Relaxed structures: Cmcm CrB(010) on Cmcm V2B3(010)

1 cell of CrB(010) on 1 of V2B3(010), with [001] along [001]; the film is strained by +4.0% and +2.4% in the plane and −1.3% along its normal. The learned potential PET-MAD placed the film on the substrate, for up to three pairs of terminations. DFT then relaxed up to 6 Å on each side of the interface, with the rest of the substrate held and the rest of the film rigid, and the same atoms of each slab alone.

The interface (18 B, 6 Cr and 8 V atoms), relaxed in r2SCAN+rVV10:
32
Lattice="2.9681 0 0 0 3.0202 0 0 0 40.96" pbc="T T F"
V 0.743 1.508 6.551
B 2.229 3.015 7.061
B 0.743 3.02 8.03
V 2.226 1.511 8.937
B 0.742 3.019 9.763
B 2.226 0 10.62
V 0.742 1.51 11.482
B 2.226 0 12.345
B 0.742 0 13.285
V 2.226 1.51 13.947
V 0.742 0 15.592
B 2.226 1.51 16.254
B 0.742 1.51 17.195
V 2.226 0 18.058
B 0.742 1.51 18.917
B 2.226 1.51 19.779
V 0.742 0 20.634
B 2.226 1.51 21.502
B 0.742 1.511 22.449
V 2.226 0 23.085
Cr 0.742 1.511 24.715
B 2.226 0.001 25.342
B 0.742 0.001 26.346
Cr 2.226 1.511 26.939
Cr 0.742 0.001 28.584
B 2.226 1.511 29.171
B 0.742 1.511 30.181
Cr 2.227 0.001 30.777
Cr 0.744 1.513 32.392
B 2.227 0 32.997
B 0.743 3.019 34.078
Cr 2.225 1.508 34.478

The strained slab of Cmcm CrB(010) alone (6 B and 6 Cr atoms), relaxed in r2SCAN+rVV10:
12
Lattice="2.9681 0 0 0 3.0202 0 0 0 23.04" pbc="T T F"
Cr 0.743 1.514 6.743
B 2.227 0.004 7.105
B 0.743 0.004 8.19
Cr 2.227 1.514 8.81
Cr 0.743 0.004 10.423
B 2.227 1.514 11.016
B 0.743 1.514 12.026
Cr 2.227 0.004 12.622
Cr 0.744 1.516 14.238
B 2.227 0.003 14.842
B 0.743 0.001 15.923
Cr 2.225 1.511 16.323
